Relaxed point defects in Ca2SbScO6 (P21/c)

Each is one defect in a periodic cell, named by the atoms that it adds and removes. Nearby atoms may have rearranged, and its site needn't be the most stable one. Unless it was free, the lattice is the bulk crystal's, which may come from another functional.

One interstitial Sb atom (Ca16O48Sb9Sc8, charge +3), loosely relaxed in r2SCAN:
81
Lattice="-10.9808 0 0.0004 -5.4905 5.6433 -7.853 -5.4905 -5.6433 -7.853" pbc="T T T"
Ca -19.151 -0.288 -13.757
O -11.427 -0.215 -13.803
O -16.832 0.172 -13.792
Ca -14.191 -0.741 -13.704
O -14.696 1.224 -12.255
O -9.294 1.316 -12.298
O -15.344 -1.787 -12.092
O -9.756 -1.661 -12.142
Sb -19.159 -2.785 -11.793
Sc -10.944 -0.013 -11.783
Sc -16.433 0.024 -11.73
Sb -19.103 2.871 -11.694
O -12.171 1.747 -11.551
O -12.657 -1.214 -11.42
O -18.114 -1.136 -11.398
O -17.565 1.73 -11.401
O -8.693 -2.935 -9.888
Ca -10.972 -2.498 -9.866
Ca -13.598 0.338 -9.873
O -8.773 2.606 -9.895
Ca -11.054 3.121 -9.85
O -14.22 -3.024 -9.832
Ca -16.507 -2.562 -9.806
O -10.458 -0.113 -9.817
Ca -8.14 0.275 -9.807
O -14.182 2.653 -9.84
Ca -16.459 3.151 -9.783
O -15.858 -0.204 -9.738
O -6.984 -1.082 -8.253
O -12.567 -1.043 -8.285
O -6.518 1.637 -8.291
O -11.983 1.668 -8.262
O -7.032 4.484 -8.266
O -11.933 -3.968 -8.227
O -12.529 4.6 -8.204
O -6.573 -4.028 -8.137
Sc -13.534 -2.758 -7.961
Sc -8.28 -2.6 -7.967
Sb -10.902 -5.623 -7.874
Sb -10.953 0.032 -7.896
Sb -16.398 0.066 -7.859
Sc -8.194 2.786 -7.919
Sb -16.426 5.617 -7.855
Sc -13.649 2.843 -7.843
O -10.015 -1.669 -7.625
O -9.326 1.074 -7.548
O -14.809 1.151 -7.498
O -15.291 4.049 -7.529
O -9.914 3.958 -7.492
O -9.242 -4.554 -7.43
O -14.875 -4.424 -7.353
O -15.275 -1.59 -7.39
Ca -7.361 -4.259 -5.959
O -11.421 0.153 -5.968
O -5.88 0.241 -5.954
Ca -10.811 -3.067 -5.883
Sb -4.768 -2.963 -5.924
Ca -13.713 -0.136 -5.885
Ca -8.152 0.003 -5.885
Ca -10.904 2.481 -5.896
Ca -5.41 2.7 -5.908
O -13.389 -2.639 -5.838
O -8.053 -2.266 -5.809
O -7.783 2.819 -5.826
O -13.147 3.009 -5.833
O -4.274 -1.69 -4.353
O -3.772 1.247 -4.308
O -9.271 1.153 -4.241
O -9.991 -1.76 -4.083
Sb -8.283 -2.655 -3.851
Sc -10.96 0.034 -3.905
Sc -5.435 0.085 -3.916
Sb -8.214 2.772 -3.868
O -12.672 -1.123 -3.512
O -7.126 -1.129 -3.469
O -12.101 1.737 -3.54
O -6.61 1.706 -3.501
O -4.88 -0.17 -1.908
O -10.433 -0.072 -1.875
Ca -8.133 0.279 -1.939
Ca -2.613 0.351 -1.903

One interstitial Sb atom (Ca16O48Sb9Sc8, charge +4, atomic moments summing to 0.8 μB), loosely relaxed in r2SCAN:
81
Lattice="-10.9808 0 0.0004 -5.4905 5.6433 -7.853 -5.4905 -5.6433 -7.853" pbc="T T T"
Ca -19.132 -0.336 -13.755
O -11.368 -0.161 -13.797
O -16.821 0.166 -13.79
Ca -12.887 1.344 -13.814
Ca -14.251 -0.748 -13.703
O -14.694 1.232 -12.251
O -9.306 1.326 -12.338
O -15.359 -1.791 -12.077
O -9.761 -1.672 -12.131
Sb -19.159 -2.793 -11.785
Sc -10.96 -0.036 -11.774
Sc -16.44 0.019 -11.721
Sb -19.092 2.886 -11.668
O -12.124 1.777 -11.618
O -12.668 -1.202 -11.424
O -18.129 -1.125 -11.417
O -17.566 1.741 -11.408
O -8.671 -2.931 -9.876
Ca -10.946 -2.512 -9.873
Ca -13.611 0.339 -9.867
O -8.793 2.6 -9.901
O -14.151 2.651 -9.854
O -14.222 -3.025 -9.832
Ca -16.511 -2.564 -9.803
O -10.461 -0.119 -9.814
Ca -8.146 0.27 -9.795
Ca -16.428 3.145 -9.781
Ca -11.069 3.122 -9.845
O -15.863 -0.219 -9.726
O -7.001 -1.063 -8.254
O -12.576 -1.027 -8.272
O -11.984 1.666 -8.261
O -6.519 1.655 -8.303
O -7.049 4.506 -8.256
O -11.935 -3.964 -8.225
O -12.55 4.612 -8.186
O -6.523 -3.992 -8.074
Sc -13.504 -2.739 -7.998
Sc -8.274 -2.588 -7.952
Sb -10.947 0.036 -7.892
Sb -16.422 0.075 -7.857
Sc -8.198 2.79 -7.915
Sb -16.435 5.606 -7.856
Sc -13.648 2.834 -7.848
O -10.013 -1.668 -7.61
O -9.321 1.077 -7.551
O -14.807 1.124 -7.517
O -15.298 4.043 -7.535
O -9.93 3.951 -7.506
O -9.248 -4.552 -7.438
O -15.339 -1.65 -7.372
O -14.876 -4.406 -7.311
O -11.417 0.154 -5.965
O -5.887 0.262 -5.957
Ca -10.815 -3.075 -5.879
Sb -4.617 -3.029 -5.933
Ca -13.703 -0.102 -5.879
Ca -8.163 -0.003 -5.883
Ca -10.91 2.475 -5.896
Ca -5.412 2.689 -5.899
O -13.425 -2.636 -5.839
O -7.966 -2.271 -5.816
O -7.79 2.838 -5.827
O -13.162 2.976 -5.833
O -4.323 -1.735 -4.386
O -3.777 1.237 -4.287
O -9.27 1.158 -4.24
O -9.971 -1.75 -4.102
Sb -8.263 -2.649 -3.866
Sc -10.953 0.04 -3.907
Sc -5.452 0.088 -3.922
Sb -8.218 2.778 -3.872
O -12.697 -1.096 -3.529
O -7.124 -1.12 -3.468
O -12.102 1.733 -3.533
O -6.612 1.716 -3.506
Ca -8.127 0.276 -1.957
O -4.893 -0.172 -1.916
O -10.428 -0.062 -1.867
Ca -2.629 0.362 -1.901
Sb -5.419 0.017 -0.027

One interstitial Sb atom (Ca16O48Sb9Sc8, charge +2, atomic moments summing to 0.6 μB), loosely relaxed in r2SCAN:
81
Lattice="-10.9808 0 0.0004 -5.4905 5.6433 -7.853 -5.4905 -5.6433 -7.853" pbc="T T T"
O -11.32 -0.128 -13.802
O -16.836 0.162 -13.792
Ca -14.207 -0.767 -13.692
Ca -19.177 -0.269 -13.741
O -14.679 1.19 -12.245
O -15.356 -1.791 -12.078
O -9.756 -1.672 -12.143
O -9.166 1.199 -12.119
Sb -19.168 -2.797 -11.792
Sc -10.881 0.031 -11.799
Sb -13.706 -2.864 -11.704
Sc -16.452 0.038 -11.726
O -12.14 1.783 -11.613
O -12.651 -1.197 -11.473
O -18.107 -1.164 -11.371
O -17.541 1.713 -11.308
O -8.735 -2.968 -9.898
Ca -13.593 0.283 -9.867
Ca -8.177 0.326 -9.862
O -8.758 2.696 -9.914
O -14.175 -2.966 -9.808
Ca -16.479 -2.537 -9.828
Ca -11.035 -2.468 -9.834
O -10.506 -0.1 -9.813
O -14.17 2.614 -9.843
Ca -11.056 3.112 -9.828
Ca -16.464 3.163 -9.767
O -15.856 -0.191 -9.745
O -7.004 -1.053 -8.271
O -11.998 1.661 -8.256
O -6.537 1.674 -8.283
O -11.923 -3.979 -8.24
O -12.593 -1.063 -8.234
O -7.051 4.539 -8.179
O -12.508 4.554 -8.229
O -6.504 -3.979 -8.107
Sc -8.282 -2.584 -8.006
Sb -10.975 0.026 -7.894
Sb -16.416 0.117 -7.879
Sc -8.21 2.812 -7.942
Sb -16.366 5.623 -7.856
Sc -13.594 -2.859 -7.802
Sc -13.667 2.835 -7.837
O -10.019 -1.671 -7.674
O -14.668 -4.67 -7.629
O -9.334 1.075 -7.579
O -15.363 3.95 -7.565
O -9.239 -4.569 -7.454
O -14.804 1.142 -7.479
O -9.926 3.957 -7.476
O -15.305 -1.549 -7.404
Ca -7.413 -4.291 -5.989
O -11.38 0.176 -5.958
O -5.914 0.241 -5.959
Ca -10.742 -3.072 -5.913
Sb -5.082 -2.662 -5.901
Ca -13.666 -0.158 -5.891
Ca -8.182 0.008 -5.888
Ca -10.907 2.487 -5.886
Ca -5.432 2.7 -5.883
O -13.052 -2.608 -5.804
O -8.184 -2.308 -5.829
O -7.815 2.801 -5.82
O -13.142 3.01 -5.829
O -4.221 -1.629 -4.412
O -3.775 1.24 -4.336
O -9.264 1.149 -4.202
O -10.014 -1.79 -4.051
Sb -13.589 -2.81 -3.915
Sc -10.98 0.01 -3.898
Sc -5.441 0.11 -3.901
Sb -8.296 -2.67 -3.849
O -12.69 -1.126 -3.496
O -7.14 -1.13 -3.491
O -12.109 1.731 -3.526
O -6.588 1.731 -3.521
O -4.88 -0.19 -1.916
O -10.493 -0.118 -1.905
Ca -8.172 0.299 -1.89
Ca -2.605 0.32 -1.892
Sb -5.422 0.013 -0.028

O in place of one Ca atom (Ca15O49Sb8Sc8, charge -2), loosely relaxed in r2SCAN:
80
Lattice="-10.9808 0 0.0004 -5.4905 5.6433 -7.853 -5.4905 -5.6433 -7.853" pbc="T T T"
Sb -10.987 -0.023 -15.656
Ca -13.816 -0.374 -13.752
O -16.963 0.172 -13.796
O -11.58 0.192 -13.792
Ca -19.26 -0.312 -13.732
O -14.795 1.23 -12.356
O -15.307 -1.751 -12.155
O -9.28 1.13 -12.185
O -9.819 -1.736 -12.1
Sb -8.256 2.773 -11.801
Sc -16.38 -0.005 -11.735
Sc -11.05 -0.026 -11.746
O -11.941 1.806 -11.637
O -12.587 -1.308 -11.444
O -18.117 -1.233 -11.374
O -17.629 1.673 -11.42
O -13.767 2.302 -9.951
O -14.263 -3.112 -9.876
O -8.766 -3.033 -9.875
O -8.758 2.609 -9.882
Ca -16.522 -2.534 -9.813
Ca -11.074 -2.518 -9.829
O -16.06 -0.163 -9.76
Ca -8.133 0.24 -9.832
Ca -11.121 3.024 -9.801
Ca -16.767 3.102 -9.826
O -10.448 -0.158 -9.742
O -14.6 3.476 -9.542
O -12.02 -4.044 -8.268
O -6.553 -4.033 -8.264
O -12.513 -1.199 -8.152
O -7.08 -1.129 -8.232
O -6.583 1.609 -8.244
O -12.533 4.492 -8.195
O -7.088 4.483 -8.213
O -11.905 1.71 -8.03
Sc -13.711 -2.817 -7.898
Sc -8.225 -2.832 -7.877
Sb -16.452 0 -7.86
Sb -10.998 -0.019 -7.848
Sc -13.738 2.746 -7.818
Sc -8.265 2.761 -7.828
Sb -10.962 5.614 -7.849
O -9.353 -4.567 -7.504
O -15.392 -1.628 -7.458
O -9.885 -1.641 -7.452
O -9.359 1.054 -7.456
O -14.889 -4.526 -7.444
O -9.881 4.001 -7.399
O -14.955 1.172 -7.34
O -15.394 4.082 -7.209
Ca -10.925 -3.112 -5.917
Ca -5.381 -3.147 -5.903
O -7.649 -2.599 -5.912
Ca -13.791 -0.322 -5.919
Ca -8.294 -0.301 -5.91
O -11.481 0.099 -5.906
O -6.019 0.146 -5.943
Ca -10.921 2.489 -5.896
O -13.215 -2.683 -5.837
Ca -5.434 2.52 -5.82
O -7.739 2.91 -5.828
O -13.193 2.977 -5.805
O -4.311 -1.718 -4.352
O -9.769 -1.757 -4.318
O -9.298 1.144 -4.325
O -3.787 1.15 -4.307
Sb -8.15 -2.896 -4.055
Sc -10.961 -0.041 -3.916
Sc -5.488 -0.045 -3.92
Sb -13.713 2.796 -3.915
Sb -8.229 2.772 -3.902
O -12.66 -1.246 -3.512
O -7.164 -1.239 -3.531
O -6.632 1.643 -3.53
O -12.122 1.673 -3.526
O -4.941 -0.268 -1.898
O -10.548 -0.17 -1.872
Ca -8.213 0.136 -1.939
Ca -2.656 0.265 -1.95

O in place of one Ca atom (Ca15O49Sb8Sc8, charge -4), loosely relaxed in r2SCAN:
80
Lattice="-10.9808 0 0.0004 -5.4905 5.6433 -7.853 -5.4905 -5.6433 -7.853" pbc="T T T"
Ca -19.317 -0.398 -13.867
Ca -13.832 -0.265 -13.779
O -11.549 0.179 -13.814
O -17.064 0.261 -13.817
O -14.845 1.256 -12.343
O -9.805 -1.694 -12.199
O -9.301 1.173 -12.215
O -15.346 -1.682 -12.149
Sb -13.759 -2.807 -11.771
Sc -16.444 0.083 -11.766
Sb -13.744 2.784 -11.802
Sc -11.059 0.012 -11.743
O -12.059 1.794 -11.552
O -12.589 -1.28 -11.46
O -18.145 -1.194 -11.4
O -17.648 1.736 -11.347
Ca -11.067 3.174 -9.989
O -14.298 -3.029 -9.886
O -8.748 -2.972 -9.9
Ca -11.041 -2.602 -9.864
O -8.819 2.639 -9.9
O -14.225 2.736 -9.913
Ca -16.56 -2.452 -9.836
O -10.491 -0.179 -9.773
O -16.072 -0.093 -9.774
Ca -8.192 0.264 -9.775
Ca -16.502 3.071 -9.74
O -12.195 -4.2 -8.419
O -6.563 -4.016 -8.288
O -7.027 -1.148 -8.285
O -6.674 1.623 -8.299
O -7.116 4.536 -8.253
O -12.605 4.467 -8.199
O -11.48 2.082 -8.141
O -12.016 -1.757 -8.037
O -13.116 0.402 -8.019
Sc -13.537 2.409 -7.972
Sc -13.72 -2.774 -7.909
Sb -5.508 0.049 -7.868
Sb -11.146 0.07 -7.91
Sc -8.321 2.789 -7.872
Sb -11.04 5.619 -7.859
Sc -8.245 -2.766 -7.848
O -14.92 -4.494 -7.457
O -9.489 -4.434 -7.54
O -9.33 1.073 -7.468
O -15.433 4.046 -7.46
O -15.395 -1.568 -7.449
O -9.685 -1.459 -7.42
O -15.208 1.357 -7.256
O -9.824 4.164 -7.332
Ca -10.964 -2.916 -6.101
Ca -13.822 -0.195 -5.964
O -6.11 0.144 -5.954
Ca -5.412 -3.119 -5.893
Ca -8.384 -0.288 -5.889
O -11.45 0.158 -5.914
Ca -10.853 2.531 -5.934
Ca -5.497 2.639 -5.891
O -13.262 -2.606 -5.824
O -7.688 -2.64 -5.849
O -13.171 2.901 -5.846
O -7.795 2.991 -5.846
O -9.837 -1.701 -4.344
O -4.375 -1.712 -4.305
O -9.336 1.212 -4.32
O -3.824 1.186 -4.281
Sc -5.537 0.011 -3.98
Sb -13.714 2.825 -3.955
Sb -2.762 -2.829 -3.938
Sc -11.005 -0.014 -3.931
O -7.195 -1.183 -3.552
O -6.681 1.683 -3.574
O -12.693 -1.191 -3.497
O -12.144 1.698 -3.502
Ca -2.701 0.314 -1.965
O -10.483 -0.196 -1.916
O -4.964 -0.207 -1.919
Ca -8.197 0.189 -1.932
Sb -0.019 -0.001 -0.007

O in place of one Ca atom (Ca15O49Sb8Sc8, charge -1, atomic moments summing to 0.9 μB), loosely relaxed in r2SCAN:
80
Lattice="-10.9808 0 0.0004 -5.4905 5.6433 -7.853 -5.4905 -5.6433 -7.853" pbc="T T T"
Sb -11.004 0.01 -15.688
Ca -13.815 -0.371 -13.761
O -16.963 0.173 -13.796
O -11.549 0.166 -13.806
Ca -19.244 -0.289 -13.711
O -14.797 1.229 -12.372
O -15.303 -1.742 -12.15
O -9.794 -1.719 -12.176
O -9.308 1.146 -12.184
Sb -8.262 2.773 -11.805
Sc -16.379 -0.002 -11.735
Sc -11.042 -0.04 -11.733
O -11.994 1.784 -11.595
O -12.569 -1.323 -11.449
O -18.115 -1.23 -11.37
O -17.64 1.668 -11.434
O -14.262 -3.103 -9.877
O -8.785 -3.013 -9.879
O -13.873 2.319 -9.921
O -8.735 2.616 -9.881
Ca -16.521 -2.511 -9.823
Ca -11.093 -2.537 -9.817
O -16.051 -0.142 -9.759
Ca -8.124 0.241 -9.826
Ca -11.085 3.035 -9.814
Ca -16.814 3.107 -9.849
O -10.432 -0.184 -9.745
O -14.632 3.453 -9.46
O -12.041 -4.062 -8.272
O -6.553 -4.02 -8.285
O -12.497 -1.214 -8.154
O -7.069 -1.123 -8.233
O -6.565 1.622 -8.227
O -12.54 4.477 -8.19
O -7.084 4.499 -8.235
O -11.889 1.696 -8.065
Sc -13.718 -2.805 -7.897
Sc -8.231 -2.82 -7.886
Sb -16.438 0.006 -7.859
Sb -10.984 -0.034 -7.851
Sc -8.259 2.765 -7.83
Sb -10.965 5.611 -7.843
Sc -13.641 2.703 -7.738
O -9.354 -4.567 -7.519
O -15.39 -1.627 -7.455
O -9.356 1.057 -7.465
O -14.886 -4.547 -7.448
O -9.872 -1.64 -7.428
O -9.88 4 -7.407
O -14.931 1.171 -7.327
O -15.42 4.043 -7.283
Ca -10.943 -3.112 -5.918
Ca -5.365 -3.144 -5.9
O -7.634 -2.594 -5.919
Ca -13.791 -0.329 -5.897
Ca -8.285 -0.286 -5.92
O -11.48 0.108 -5.914
O -6.012 0.142 -5.941
Ca -10.872 2.483 -5.886
O -13.235 -2.687 -5.84
Ca -5.45 2.492 -5.822
O -7.746 2.911 -5.831
O -13.151 2.977 -5.791
O -9.789 -1.771 -4.283
O -4.328 -1.724 -4.332
O -9.307 1.154 -4.336
O -3.795 1.158 -4.3
Sb -8.168 -2.896 -4.085
Sc -10.967 -0.032 -3.928
Sc -5.496 -0.048 -3.919
Sb -13.712 2.801 -3.909
Sb -8.233 2.778 -3.904
O -7.189 -1.258 -3.504
O -12.669 -1.237 -3.526
O -6.649 1.629 -3.529
O -12.129 1.668 -3.511
Ca -2.69 0.273 -1.96
O -4.965 -0.266 -1.899
O -10.499 -0.183 -1.877
Ca -8.168 0.2 -1.917

O in place of one Ca atom (Ca15O49Sb8Sc8, charge -3, atomic moments summing to 0.9 μB), loosely relaxed in r2SCAN:
80
Lattice="-10.9808 0 0.0004 -5.4905 5.6433 -7.853 -5.4905 -5.6433 -7.853" pbc="T T T"
Ca -19.319 -0.364 -13.807
Ca -13.837 -0.278 -13.776
O -17.052 0.24 -13.819
O -11.547 0.164 -13.812
O -14.855 1.263 -12.342
O -9.82 -1.701 -12.186
O -9.311 1.171 -12.197
O -15.332 -1.681 -12.146
Sb -13.75 -2.814 -11.767
Sc -16.436 0.07 -11.761
Sb -13.745 2.786 -11.802
Sc -11.068 0.006 -11.736
O -12.065 1.792 -11.544
O -12.588 -1.287 -11.432
O -18.148 -1.199 -11.405
O -17.651 1.728 -11.361
Ca -11.069 3.164 -9.985
O -14.3 -3.053 -9.884
O -8.764 -2.991 -9.897
O -8.814 2.643 -9.892
O -14.245 2.779 -9.916
Ca -11.071 -2.578 -9.845
Ca -16.559 -2.466 -9.843
O -10.46 -0.175 -9.76
O -16.083 -0.102 -9.773
Ca -8.156 0.273 -9.808
Ca -16.524 3.076 -9.772
O -12.157 -4.164 -8.396
O -6.558 -4.022 -8.288
O -7.035 -1.157 -8.272
O -6.656 1.627 -8.29
O -12.978 0.616 -8.195
O -12.62 4.498 -8.217
O -7.117 4.529 -8.248
O -11.559 2.068 -8.082
O -12.142 -1.637 -8.032
Sc -13.632 2.584 -7.953
Sc -13.731 -2.826 -7.895
Sc -8.235 -2.796 -7.852
Sb -11.039 0.018 -7.888
Sb -5.512 0.043 -7.869
Sc -8.302 2.795 -7.863
Sb -11.032 5.615 -7.863
Sb -5.51 5.631 -7.859
O -9.462 -4.477 -7.531
O -15.351 -1.544 -7.453
O -9.336 1.066 -7.471
O -15.42 4.027 -7.466
O -14.924 -4.512 -7.443
O -9.727 -1.508 -7.407
O -9.87 4.103 -7.362
O -15.157 1.313 -7.271
Ca -10.966 -2.974 -6.048
Ca -13.796 -0.201 -6.006
O -6.098 0.15 -5.959
Ca -5.416 -3.122 -5.889
O -7.693 -2.647 -5.853
Ca -8.357 -0.304 -5.881
O -11.48 0.174 -5.94
Ca -10.886 2.536 -5.873
Ca -5.484 2.611 -5.89
O -13.265 -2.631 -5.821
O -13.197 2.93 -5.847
O -7.784 2.99 -5.841
O -9.839 -1.695 -4.354
O -4.378 -1.718 -4.303
O -9.337 1.208 -4.331
O -3.809 1.172 -4.307
Sc -5.523 0.008 -3.978
Sb -2.768 -2.829 -3.936
Sc -11.002 -0.016 -3.931
Sb -13.728 2.822 -3.949
O -7.19 -1.185 -3.568
O -6.674 1.676 -3.566
O -12.69 -1.193 -3.511
O -12.139 1.707 -3.528
Ca -8.191 0.201 -1.96
Ca -2.701 0.301 -1.971
O -10.488 -0.196 -1.916
O -4.969 -0.216 -1.921

O in place of one Ca atom (Ca15O49Sb8Sc8, charge +1, atomic moments summing to 0.9 μB), loosely relaxed in r2SCAN:
80
Lattice="-10.9808 0 0.0004 -5.4905 5.6433 -7.853 -5.4905 -5.6433 -7.853" pbc="T T T"
Ca -19.321 -0.287 -13.776
Ca -13.774 -0.307 -13.828
O -11.483 0.139 -13.813
O -17.03 0.194 -13.837
O -14.832 1.248 -12.454
O -9.771 -1.664 -12.154
O -9.297 1.185 -12.198
O -15.3 -1.684 -12.134
Sc -16.446 0.031 -11.913
Sb -19.192 -2.819 -11.758
Sb -8.244 2.804 -11.787
Sc -11.002 0.035 -11.743
O -12.06 1.771 -11.548
O -12.549 -1.312 -11.449
O -18.051 -1.211 -11.353
O -17.635 1.674 -11.39
O -14.269 -3.022 -9.875
O -8.74 -2.96 -9.872
O -14.368 2.204 -9.885
O -8.754 2.629 -9.879
Ca -16.532 -2.568 -9.835
Ca -11.05 -2.534 -9.812
O -10.443 -0.147 -9.761
O -15.683 0.214 -9.77
Ca -8.16 0.267 -9.847
O -14.33 0.706 -9.796
Ca -16.644 3.106 -9.823
Ca -11.071 3.056 -9.825
O -6.899 -1.117 -8.418
O -12.059 -4.039 -8.285
O -6.544 -4.045 -8.286
O -6.559 1.607 -8.265
O -12.457 -1.213 -8.167
O -12.593 4.478 -8.233
O -7.074 4.503 -8.242
O -11.954 1.705 -8.12
Sc -13.728 -2.796 -7.876
Sc -8.199 -2.818 -7.883
Sb -10.97 0.027 -7.873
Sc -8.248 2.804 -7.86
Sb -16.455 5.617 -7.865
Sb -10.994 5.623 -7.876
Sc -13.697 2.724 -7.752
Sb -5.472 0.051 -7.728
O -14.885 -4.517 -7.488
O -9.391 -4.518 -7.547
O -9.828 -1.578 -7.467
O -9.359 1.114 -7.462
O -15.371 3.995 -7.464
O -15.368 -1.561 -7.449
O -9.893 4.035 -7.418
O -14.964 1.194 -7.198
Ca -10.926 -3.05 -5.975
Ca -5.376 -3.137 -5.896
O -7.646 -2.558 -5.899
Ca -8.395 -0.274 -5.857
O -11.448 0.124 -5.935
O -6.13 0.17 -5.894
Ca -10.884 2.513 -5.898
O -13.223 -2.659 -5.836
Ca -13.759 -0.29 -5.828
Ca -5.431 2.591 -5.818
O -13.168 2.997 -5.798
O -7.739 2.977 -5.814
O -9.811 -1.755 -4.264
O -4.332 -1.7 -4.328
O -9.346 1.199 -4.324
O -3.835 1.204 -4.267
Sb -8.214 -2.901 -4.051
Sc -10.987 -0.027 -3.908
Sc -5.516 -0.03 -3.904
Sb -8.265 2.79 -3.907
O -12.662 -1.218 -3.516
O -12.142 1.668 -3.52
O -6.68 1.662 -3.515
O -7.24 -1.295 -3.399
Ca -2.704 0.28 -1.955
O -10.43 -0.242 -1.905
O -4.986 -0.241 -1.912
Ca -8.159 0.289 -1.921

O in place of one Sc atom (Ca16O49Sb8Sc7, charge +1, atomic moments summing to 1.7 μB), loosely relaxed in r2SCAN:
80
Lattice="-10.9808 0 0.0004 -5.4905 5.6433 -7.853 -5.4905 -5.6433 -7.853" pbc="T T T"
Ca -13.95 -0.363 -13.795
O -17.017 0.169 -13.826
Ca -19.371 -0.385 -13.623
O -11.792 0.471 -13.489
O -9.793 -1.825 -12.155
O -15.358 -1.749 -12.196
O -14.756 1.165 -12.232
O -9.179 1.245 -12.207
O -11.518 0.406 -12.133
Sc -16.481 -0.02 -11.802
O -12.036 1.58 -11.455
O -18.135 -1.213 -11.419
O -17.574 1.73 -11.436
O -12.807 -1.301 -11.192
Ca -10.997 -2.373 -10.071
O -14.327 -3.112 -9.886
O -8.705 -3.024 -9.862
Ca -8.253 0.235 -9.937
O -14.174 2.589 -9.943
O -8.714 2.648 -9.866
Ca -16.582 -2.492 -9.824
O -15.941 -0.15 -9.792
Ca -13.62 0.272 -9.769
Ca -16.491 3.035 -9.842
Ca -10.998 3.075 -9.784
O -10.435 -0.172 -9.665
O -12.052 -4.002 -8.315
O -7.091 -1.1 -8.268
O -12.055 1.628 -8.26
O -6.546 1.654 -8.251
O -12.587 4.517 -8.268
O -6.503 -4.026 -8.197
O -12.598 -1.11 -8.155
O -7.055 4.6 -8.122
Sc -13.703 -2.835 -7.9
Sc -8.258 -2.817 -7.865
Sb -16.478 0.016 -7.893
Sc -13.7 2.825 -7.851
Sb -10.974 -0.001 -7.824
Sc -8.221 2.792 -7.843
O -9.407 -4.527 -7.493
O -15.39 -1.609 -7.515
O -14.891 1.147 -7.524
O -9.916 4.025 -7.492
O -9.879 -1.604 -7.379
O -9.41 1.172 -7.407
O -15.421 4.062 -7.363
O -14.934 -4.523 -7.315
Ca -13.816 -0.266 -5.977
Ca -8.269 -0.271 -5.966
O -5.97 0.149 -5.971
Ca -10.945 -3.126 -5.945
Ca -5.355 -2.999 -5.923
O -11.536 0.189 -5.938
Ca -10.921 2.536 -5.93
Ca -5.416 2.533 -5.854
O -13.186 2.93 -5.858
O -13.219 -2.624 -5.827
O -7.679 -2.621 -5.847
O -7.698 3.03 -5.815
O -9.288 1.132 -4.383
O -9.867 -1.723 -4.347
O -4.302 -1.714 -4.286
O -3.747 1.091 -4.295
Sb -8.305 -2.815 -4.007
Sc -10.984 0.012 -3.953
Sb -13.661 -2.757 -3.895
Sc -5.45 -0.019 -3.945
Sb -13.707 2.766 -3.938
Sb -8.287 2.758 -3.943
O -6.671 1.644 -3.588
O -7.095 -1.339 -3.531
O -12.096 1.697 -3.515
O -12.607 -1.183 -3.433
Ca -8.052 0.246 -2.05
O -10.341 -0.251 -1.94
O -4.998 -0.211 -1.92
Ca -2.726 0.279 -1.935
Sb -10.902 0.008 -0.122
Sb -5.526 0.012 -0.024

O in place of one Sc atom (Ca16O49Sb8Sc7, charge -1), loosely relaxed in r2SCAN:
80
Lattice="-10.9808 0 0.0004 -5.4905 5.6433 -7.853 -5.4905 -5.6433 -7.853" pbc="T T T"
Ca -14.066 -0.329 -13.8
O -16.968 0.159 -13.802
O -11.842 0.191 -13.752
Ca -19.34 -0.334 -13.612
O -11.542 -0.756 -12.622
O -15.303 -1.718 -12.214
O -14.788 1.229 -12.199
O -9.176 1.229 -12.199
O -9.659 -1.801 -12.023
O -12.737 -0.976 -11.769
Sc -16.438 0.028 -11.711
O -17.538 1.74 -11.44
O -12.143 1.884 -11.374
O -18.029 -1.241 -11.345
Ca -8.451 0.176 -10.091
O -14.183 -2.918 -9.944
Ca -10.91 -2.434 -9.936
Ca -13.377 0.402 -9.931
O -8.719 2.623 -9.893
O -8.658 -3.042 -9.822
O -14.27 2.686 -9.849
Ca -10.995 3.044 -9.806
Ca -16.544 3.079 -9.841
Ca -16.528 -2.497 -9.736
O -15.806 -0.17 -9.743
O -10.615 -0.183 -9.675
O -12.081 -3.993 -8.304
O -7.085 -1.083 -8.293
O -6.524 1.635 -8.289
O -7.043 4.49 -8.295
O -6.566 -4.075 -8.185
O -12.667 -1.059 -8.177
O -12.061 1.668 -8.201
O -12.626 4.55 -8.233
Sb -16.458 0.016 -7.869
Sc -8.204 2.752 -7.905
Sb -16.46 5.613 -7.891
Sc -13.74 -2.781 -7.829
Sc -8.213 -2.8 -7.818
Sb -11.009 -0.011 -7.811
Sc -13.741 2.825 -7.829
O -9.432 -4.51 -7.512
O -9.925 4.029 -7.517
O -14.947 -4.527 -7.364
O -15.454 -1.653 -7.423
O -9.913 -1.627 -7.394
O -9.426 1.141 -7.426
O -14.906 1.165 -7.405
O -15.426 4.063 -7.285
O -6.004 0.222 -5.956
Ca -10.903 2.539 -5.968
Ca -10.888 -3.134 -5.872
Ca -13.82 -0.279 -5.924
Ca -8.27 -0.283 -5.926
O -11.53 0.2 -5.914
O -7.743 2.955 -5.898
O -13.14 -2.565 -5.849
O -7.704 -2.593 -5.833
Ca -5.384 2.567 -5.771
O -13.145 2.953 -5.815
Ca -5.425 -3.282 -5.6
O -9.857 -1.711 -4.311
O -4.311 -1.686 -4.29
O -9.276 1.144 -4.341
O -3.717 1.105 -4.252
Sc -5.477 -0.015 -3.954
Sb -8.264 2.768 -4.021
Sb -13.676 -2.815 -3.948
Sb -8.237 -2.761 -3.921
Sc -10.976 -0.021 -3.922
Sb -13.619 2.754 -3.893
O -7.244 -1.048 -3.588
O -6.574 1.848 -3.62
O -12.635 -1.194 -3.479
O -12.035 1.687 -3.459
Ca -8.114 0.329 -1.967
O -10.369 -0.204 -1.889
O -5.035 -0.179 -1.924
Ca -2.739 0.25 -1.94
Sb -5.548 0.016 -0.025
